Relaxed structures from a DFT study of these cases:
- Ge2H6 adsorbed on Si(100)-(2×1), with one Cl on each dimer atom
- the reaction Cl* + Ge2H6 → H* + GeH2(GeH3)Cl on Si(100)-(2×1), with one Cl on each dimer atom
- the reaction Ge2H6 → GeH2(GeH3)* + H* (opening one of the surface's Si-Si bonds) on Si(100)-(2×1), with one Cl on each dimer atom

They can include metastable forms and reference structures, such as a clean host or a free molecule. Learned potentials proposed many of the starting structures, and made any amorphous part.

A slab (8 Cl, 2 Ge, 22 H and 56 Si atoms), relaxed in r2SCAN+rVV10 with the first 32 atoms held:
88
Lattice="10.8715 0 0 0 10.8715 0 0 0 30" pbc="T T F"
H 0.805 0.805 6.004
H 6.24 0.804 6
H 1.913 1.913 6.004
H 7.35 1.914 6
H 3.523 3.523 6.004
H 8.958 3.522 6
H 4.63 4.63 6.004
H 10.068 4.632 6
H 0.804 6.24 6
H 6.241 6.241 6.004
H 7.348 7.348 6.004
H 1.914 7.35 6
H 3.522 8.958 6
H 8.959 8.959 6.004
H 4.632 10.068 6
H 10.066 10.066 6.004
Si 0 0 6.927
Si 5.436 0 6.927
Si 2.718 2.718 6.927
Si 8.154 2.718 6.927
Si 0 5.436 6.927
Si 5.436 5.436 6.927
Si 2.718 8.154 6.927
Si 8.154 8.154 6.927
Si 4.077 1.359 8.286
Si 9.513 1.359 8.286
Si 1.359 4.077 8.286
Si 6.795 4.077 8.286
Si 4.077 6.795 8.286
Si 9.513 6.795 8.286
Si 1.359 9.513 8.286
Si 6.795 9.513 8.286
Si 8.132 0.022 9.643
Si 5.458 2.697 9.643
Si 10.85 2.74 9.643
Si 8.175 5.414 9.642
Si 2.696 5.458 9.643
Si 0.022 8.132 9.642
Si 5.414 8.176 9.643
Si 2.739 10.85 9.642
Si 1.359 1.358 10.922
Si 4.077 4.076 10.923
Si 6.795 6.794 10.922
Si 9.514 9.513 10.921
Si 6.795 1.36 11.078
Si 9.511 4.077 11.077
Si 1.358 6.795 11.077
Si 4.076 9.514 11.077
Si 0 0.001 12.245
Si 2.719 2.716 12.244
Si 5.436 5.435 12.245
Si 8.156 8.154 12.242
Si 5.434 0.002 12.473
Si 8.153 2.719 12.476
Si 10.87 5.436 12.473
Si 2.716 8.155 12.473
Si 9.578 1.294 13.725
Si 4.011 1.424 13.729
Si 1.422 4.009 13.721
Si 6.728 4.143 13.729
Si 4.141 6.731 13.721
Si 9.446 6.861 13.726
Si 6.861 9.448 13.718
Si 1.292 9.579 13.726
Si 2.215 0.501 14.943
Si 0.504 2.214 14.94
Si 4.929 3.224 14.942
Si 3.217 4.933 14.93
Si 7.648 5.942 14.939
Si 5.938 7.654 14.93
Si 10.366 8.658 14.939
Si 8.655 10.369 14.936
Cl 0.007 2.715 16.874
Cl 5.414 2.741 16.883
Cl 2.702 5.437 16.86
Cl 8.142 5.452 16.877
Cl 5.44 8.178 16.859
Cl 10.863 8.164 16.875
Cl 2.71 10.869 16.876
Cl 8.154 10.869 16.869
H 2.5 7.936 18.784
H 5.556 5.615 18.879
H 4.446 9.041 19.83
Ge 3.458 7.886 19.968
H 3.622 4.632 20.073
Ge 4.619 5.786 20.067
H 2.655 8.094 21.248
H 5.437 5.721 21.352

A slab (8 Cl, 2 Ge, 22 H and 56 Si atoms), relaxed in r2SCAN+rVV10 with the first 32 atoms held:
88
Lattice="10.8715 0 0 0 10.8715 0 0 0 30" pbc="T T F"
H 0.805 0.805 6.004
H 6.24 0.804 6
H 1.913 1.913 6.004
H 7.35 1.914 6
H 3.523 3.523 6.004
H 8.958 3.522 6
H 4.63 4.63 6.004
H 10.068 4.632 6
H 0.804 6.24 6
H 6.241 6.241 6.004
H 7.348 7.348 6.004
H 1.914 7.35 6
H 3.522 8.958 6
H 8.959 8.959 6.004
H 4.632 10.068 6
H 10.066 10.066 6.004
Si 0 0 6.927
Si 5.436 0 6.927
Si 2.718 2.718 6.927
Si 8.154 2.718 6.927
Si 0 5.436 6.927
Si 5.436 5.436 6.927
Si 2.718 8.154 6.927
Si 8.154 8.154 6.927
Si 4.077 1.359 8.286
Si 9.513 1.359 8.286
Si 1.359 4.077 8.286
Si 6.795 4.077 8.286
Si 4.077 6.795 8.286
Si 9.513 6.795 8.286
Si 1.359 9.513 8.286
Si 6.795 9.513 8.286
Si 8.132 0.022 9.643
Si 5.457 2.697 9.643
Si 10.85 2.74 9.642
Si 8.176 5.414 9.642
Si 2.697 5.457 9.643
Si 0.022 8.132 9.643
Si 5.414 8.176 9.643
Si 2.74 10.85 9.643
Si 1.36 1.36 10.922
Si 4.077 4.077 10.924
Si 6.794 6.794 10.922
Si 9.513 9.513 10.921
Si 6.794 1.359 11.077
Si 9.513 4.077 11.077
Si 1.36 6.795 11.077
Si 4.077 9.513 11.077
Si 0.001 0.002 12.242
Si 2.718 2.718 12.246
Si 5.436 5.437 12.246
Si 8.153 8.153 12.242
Si 5.435 0.001 12.474
Si 8.153 2.719 12.474
Si 0.001 5.435 12.473
Si 2.719 8.154 12.474
Si 9.579 1.295 13.723
Si 4.011 1.424 13.728
Si 1.425 4.012 13.726
Si 6.729 4.143 13.726
Si 4.143 6.73 13.729
Si 9.446 6.859 13.722
Si 6.86 9.446 13.722
Si 1.294 9.58 13.721
Si 2.213 0.503 14.941
Si 0.503 2.215 14.939
Si 4.933 3.221 14.94
Si 3.221 4.933 14.94
Si 7.651 5.939 14.939
Si 5.941 7.651 14.941
Si 10.369 8.657 14.93
Si 8.657 10.368 14.932
Cl 2.701 0.002 16.877
Cl 8.147 0.003 16.862
Cl 0.003 2.713 16.873
Cl 5.428 2.725 16.875
Cl 2.727 5.428 16.876
Cl 8.152 5.443 16.873
Cl 0.011 8.148 16.859
Cl 5.454 8.15 16.878
H 10.724 0.177 18.876
H 8.335 8.012 18.9
H 0.88 9.051 19.911
H 7.364 9.993 20.021
Ge 10.624 10.07 20.039
Ge 8.492 8.967 20.077
H 10.824 10.84 21.341
H 8.349 8.17 21.37

A slab (8 Cl, 2 Ge, 22 H and 56 Si atoms), relaxed in r2SCAN+rVV10 with the first 32 atoms held:
88
Lattice="10.8715 0 0 0 10.8715 0 0 0 30" pbc="T T F"
H 0.805 0.805 6.004
H 6.24 0.804 6
H 1.913 1.913 6.004
H 7.35 1.914 6
H 3.523 3.523 6.004
H 8.958 3.522 6
H 4.63 4.63 6.004
H 10.068 4.632 6
H 0.804 6.24 6
H 6.241 6.241 6.004
H 7.348 7.348 6.004
H 1.914 7.35 6
H 3.522 8.958 6
H 8.959 8.959 6.004
H 4.632 10.068 6
H 10.066 10.066 6.004
Si 0 0 6.927
Si 5.436 0 6.927
Si 2.718 2.718 6.927
Si 8.154 2.718 6.927
Si 0 5.436 6.927
Si 5.436 5.436 6.927
Si 2.718 8.154 6.927
Si 8.154 8.154 6.927
Si 4.077 1.359 8.286
Si 9.513 1.359 8.286
Si 1.359 4.077 8.286
Si 6.795 4.077 8.286
Si 4.077 6.795 8.286
Si 9.513 6.795 8.286
Si 1.359 9.513 8.286
Si 6.795 9.513 8.286
Si 8.132 0.022 9.643
Si 5.458 2.696 9.643
Si 10.85 2.74 9.642
Si 8.176 5.414 9.642
Si 2.696 5.458 9.643
Si 0.022 8.133 9.643
Si 5.414 8.176 9.642
Si 2.74 10.85 9.643
Si 1.358 1.358 10.921
Si 4.077 4.077 10.921
Si 6.796 6.796 10.921
Si 9.513 9.513 10.924
Si 6.795 1.359 11.077
Si 9.513 4.077 11.077
Si 1.359 6.795 11.077
Si 4.077 9.513 11.077
Si 0.001 0 12.246
Si 2.717 2.718 12.241
Si 5.437 5.437 12.241
Si 8.153 8.154 12.246
Si 5.436 0 12.474
Si 8.154 2.718 12.473
Si -0.001 5.437 12.474
Si 2.718 8.155 12.474
Si 9.578 1.294 13.726
Si 4.009 1.425 13.721
Si 1.424 4.01 13.722
Si 6.73 4.144 13.722
Si 4.144 6.73 13.722
Si 9.447 6.861 13.726
Si 6.859 9.447 13.728
Si 1.294 9.579 13.728
Si 2.215 0.506 14.941
Si 0.503 2.216 14.939
Si 4.932 3.221 14.931
Si 3.221 4.933 14.931
Si 7.65 5.939 14.938
Si 5.938 7.649 14.941
Si 10.368 8.657 14.94
Si 8.657 10.368 14.939
Cl 2.715 0.018 16.877
Cl 0.006 2.716 16.873
Cl 5.445 2.705 16.858
Cl 2.709 5.448 16.859
Cl 8.148 5.438 16.872
Cl 5.437 8.137 16.877
Cl 10.863 8.162 16.875
Cl 8.16 10.864 16.874
H 5.577 5.284 18.84
H 2.574 2.887 18.883
H 4.551 1.889 19.985
Ge 4.649 5.151 20.04
H 3.63 6.285 19.992
Ge 3.534 3.024 20.057
H 5.475 5.304 21.313
H 2.744 2.874 21.354

A slab (8 Cl, 2 Ge, 22 H and 56 Si atoms), relaxed in r2SCAN+rVV10 with the first 32 atoms held:
88
Lattice="10.8715 0 0 0 10.8715 0 0 0 30" pbc="T T F"
H 0.805 0.805 6.004
H 6.24 0.804 6
H 1.913 1.913 6.004
H 7.35 1.914 6
H 3.523 3.523 6.004
H 8.958 3.522 6
H 4.63 4.63 6.004
H 10.068 4.632 6
H 0.804 6.24 6
H 6.241 6.241 6.004
H 7.348 7.348 6.004
H 1.914 7.35 6
H 3.522 8.958 6
H 8.959 8.959 6.004
H 4.632 10.068 6
H 10.066 10.066 6.004
Si 0 0 6.927
Si 5.436 0 6.927
Si 2.718 2.718 6.927
Si 8.154 2.718 6.927
Si 0 5.436 6.927
Si 5.436 5.436 6.927
Si 2.718 8.154 6.927
Si 8.154 8.154 6.927
Si 4.077 1.359 8.286
Si 9.513 1.359 8.286
Si 1.359 4.077 8.286
Si 6.795 4.077 8.286
Si 4.077 6.795 8.286
Si 9.513 6.795 8.286
Si 1.359 9.513 8.286
Si 6.795 9.513 8.286
Si 8.132 0.022 9.643
Si 5.458 2.696 9.642
Si 10.85 2.74 9.643
Si 8.175 5.414 9.642
Si 2.696 5.458 9.643
Si 0.022 8.132 9.643
Si 5.414 8.176 9.643
Si 2.739 10.85 9.642
Si 1.359 1.359 10.922
Si 4.078 4.077 10.921
Si 6.795 6.794 10.922
Si 9.513 9.512 10.923
Si 6.794 1.359 11.077
Si 9.512 4.078 11.077
Si 1.359 6.796 11.077
Si 4.076 9.513 11.077
Si 0.001 0 12.245
Si 2.72 2.718 12.242
Si 5.436 5.436 12.245
Si 8.154 8.152 12.245
Si 5.434 0.001 12.473
Si 8.152 2.72 12.473
Si -0.001 5.438 12.473
Si 2.717 8.155 12.476
Si 9.577 1.296 13.722
Si 4.011 1.425 13.725
Si 1.426 4.013 13.719
Si 6.729 4.143 13.726
Si 4.143 6.73 13.726
Si 9.447 6.86 13.729
Si 6.858 9.445 13.721
Si 1.293 9.579 13.728
Si 2.213 0.506 14.939
Si 0.503 2.218 14.93
Si 4.931 3.222 14.939
Si 3.22 4.933 14.937
Si 7.651 5.938 14.942
Si 5.94 7.65 14.94
Si 10.366 8.66 14.942
Si 8.654 10.369 14.93
Cl 2.707 0.016 16.877
Cl 0.007 2.74 16.86
Cl 5.427 2.728 16.874
Cl 2.719 5.431 16.871
Cl 8.146 5.433 16.876
Cl 5.442 8.149 16.874
Cl 10.85 8.177 16.884
Cl 8.142 10.869 16.861
H 7.959 2.52 18.733
H 0.14 0.206 18.918
H 9.856 3.628 19.859
Ge 8.872 2.465 19.952
Ge 10.042 0.373 20.081
H 9.056 10.083 20.062
H 8.02 2.661 21.202
H 10.829 0.314 21.386

A slab (8 Cl, 2 Ge, 22 H and 56 Si atoms), relaxed in r2SCAN+rVV10 with the first 32 atoms held:
88
Lattice="10.8715 0 0 0 10.8715 0 0 0 30" pbc="T T F"
H 0.805 0.805 6.004
H 6.24 0.804 6
H 1.913 1.913 6.004
H 7.35 1.914 6
H 3.523 3.523 6.004
H 8.958 3.522 6
H 4.63 4.63 6.004
H 10.068 4.632 6
H 0.804 6.24 6
H 6.241 6.241 6.004
H 7.348 7.348 6.004
H 1.914 7.35 6
H 3.522 8.958 6
H 8.959 8.959 6.004
H 4.632 10.068 6
H 10.066 10.066 6.004
Si 0 0 6.927
Si 5.436 0 6.927
Si 2.718 2.718 6.927
Si 8.154 2.718 6.927
Si 0 5.436 6.927
Si 5.436 5.436 6.927
Si 2.718 8.154 6.927
Si 8.154 8.154 6.927
Si 4.077 1.359 8.286
Si 9.513 1.359 8.286
Si 1.359 4.077 8.286
Si 6.795 4.077 8.286
Si 4.077 6.795 8.286
Si 9.513 6.795 8.286
Si 1.359 9.513 8.286
Si 6.795 9.513 8.286
Si 8.132 0.022 9.642
Si 5.457 2.696 9.642
Si 10.85 2.74 9.643
Si 8.176 5.414 9.643
Si 2.696 5.458 9.642
Si 0.022 8.132 9.642
Si 5.415 8.175 9.643
Si 2.739 10.851 9.643
Si 1.359 1.36 10.923
Si 4.077 4.077 10.922
Si 6.795 6.794 10.923
Si 9.513 9.513 10.921
Si 6.795 1.359 11.076
Si 9.513 4.077 11.078
Si 1.359 6.795 11.076
Si 4.077 9.513 11.077
Si 10.87 0 12.244
Si 2.718 2.72 12.245
Si 5.436 5.434 12.245
Si 8.155 8.154 12.243
Si 5.436 0.001 12.473
Si 8.153 2.718 12.474
Si 0.001 5.436 12.474
Si 2.718 8.153 12.473
Si 9.577 1.294 13.725
Si 4.012 1.426 13.723
Si 1.425 4.014 13.727
Si 6.728 4.14 13.727
Si 4.141 6.728 13.724
Si 9.448 6.861 13.725
Si 6.861 9.448 13.722
Si 1.292 9.577 13.722
Si 2.212 0.505 14.93
Si 0.502 2.216 14.936
Si 4.931 3.22 14.943
Si 3.222 4.934 14.943
Si 7.651 5.938 14.936
Si 5.941 7.649 14.93
Si 10.368 8.658 14.939
Si 8.657 10.368 14.939
Cl 2.701 0.007 16.867
Cl 0.011 2.709 16.874
Cl 5.421 2.711 16.877
Cl 2.733 5.442 16.877
Cl 8.143 5.445 16.873
Cl 5.452 8.147 16.868
Cl 10.87 8.163 16.873
Cl 8.155 10.863 16.873
H 2.579 8.339 18.793
H 5.574 10.688 18.79
H 3.674 0.855 19.985
H 4.478 7.305 19.993
Ge 3.491 8.467 20.007
Ge 4.661 10.565 20.004
H 2.639 8.362 21.268
H 5.513 10.675 21.265

A slab (8 Cl, 2 Ge, 22 H and 56 Si atoms), relaxed in r2SCAN+rVV10 with the first 32 atoms held:
88
Lattice="10.8715 0 0 0 10.8715 0 0 0 30" pbc="T T F"
H 0.805 0.805 6.004
H 6.24 0.804 6
H 1.913 1.913 6.004
H 7.35 1.914 6
H 3.523 3.523 6.004
H 8.958 3.522 6
H 4.63 4.63 6.004
H 10.068 4.632 6
H 0.804 6.24 6
H 6.241 6.241 6.004
H 7.348 7.348 6.004
H 1.914 7.35 6
H 3.522 8.958 6
H 8.959 8.959 6.004
H 4.632 10.068 6
H 10.066 10.066 6.004
Si 0 0 6.927
Si 5.436 0 6.927
Si 2.718 2.718 6.927
Si 8.154 2.718 6.927
Si 0 5.436 6.927
Si 5.436 5.436 6.927
Si 2.718 8.154 6.927
Si 8.154 8.154 6.927
Si 4.077 1.359 8.286
Si 9.513 1.359 8.286
Si 1.359 4.077 8.286
Si 6.795 4.077 8.286
Si 4.077 6.795 8.286
Si 9.513 6.795 8.286
Si 1.359 9.513 8.286
Si 6.795 9.513 8.286
Si 8.133 0.022 9.643
Si 5.457 2.697 9.643
Si 10.85 2.74 9.642
Si 8.176 5.414 9.642
Si 2.696 5.458 9.643
Si 0.022 8.132 9.643
Si 5.414 8.176 9.642
Si 2.74 10.85 9.643
Si 1.359 1.359 10.922
Si 4.076 4.077 10.923
Si 6.795 6.795 10.921
Si 9.514 9.513 10.923
Si 6.795 1.359 11.077
Si 9.513 4.077 11.076
Si 1.359 6.795 11.078
Si 4.077 9.513 11.076
Si 0.002 0 12.245
Si 2.716 2.718 12.245
Si 5.436 5.437 12.244
Si 8.154 8.153 12.243
Si 5.435 0.001 12.473
Si 8.154 2.718 12.473
Si 0 5.435 12.474
Si 2.718 8.155 12.474
Si 9.58 1.295 13.724
Si 4.01 1.424 13.724
Si 1.423 4.011 13.727
Si 6.73 4.144 13.723
Si 4.143 6.731 13.725
Si 9.447 6.86 13.725
Si 6.859 9.446 13.722
Si 1.296 9.579 13.727
Si 2.217 0.505 14.943
Si 0.503 2.213 14.943
Si 4.931 3.224 14.931
Si 3.22 4.934 14.937
Si 7.65 5.94 14.939
Si 5.94 7.651 14.939
Si 10.369 8.656 14.937
Si 8.659 10.366 14.93
Cl 2.725 0.016 16.877
Cl 5.427 2.734 16.868
Cl 10.867 2.702 16.878
Cl 2.726 5.425 16.874
Cl 8.145 5.44 16.873
Cl 5.445 8.152 16.873
Cl 10.861 8.165 16.874
Cl 8.159 10.854 16.867
H 7.995 2.876 18.748
H 5.665 10.732 18.844
Ge 5.798 0.808 20.03
H 9.056 1.001 19.959
H 4.632 1.791 19.992
Ge 7.891 1.984 19.978
H 8.016 2.857 21.222
H 5.701 10.866 21.316

A molecule (1 Cl, 2 Ge and 5 H atoms), relaxed in r2SCAN+rVV10:
8
pbc="F F F"
Cl -0.109 -0.027 -2.651
Ge -0.958 -0.014 -0.656
H -1.839 1.229 -0.59
H -1.82 -1.268 -0.565
Ge 0.89 0.015 0.876
H 1.722 1.263 0.625
H 1.739 -1.225 0.65
H 0.376 0.026 2.311
